Relaxed crystal structures

Sr2ScTaO6 (Fm-3m), relaxed in r2SCAN:
{"group": "Fm-3m", "cell": {"a": 8.093}, "sites": [["Sr", "8c", 0.25, 0.25, 0.25], ["Sc", "4a", 0, 0, 0], ["Ta", "4b", 0.5, 0.5, 0.5], ["O", "24e", 0.2558, 0, 0]]}

Yb2ScTaO6 (Fm-3m), relaxed in r2SCAN:
{"group": "Fm-3m", "cell": {"a": 8.005}, "sites": [["Yb", "8c", 0.25, 0.25, 0.25], ["Sc", "4a", 0, 0, 0], ["Ta", "4b", 0.5, 0.5, 0.5], ["O", "24e", 0.2547, 0, 0]]}
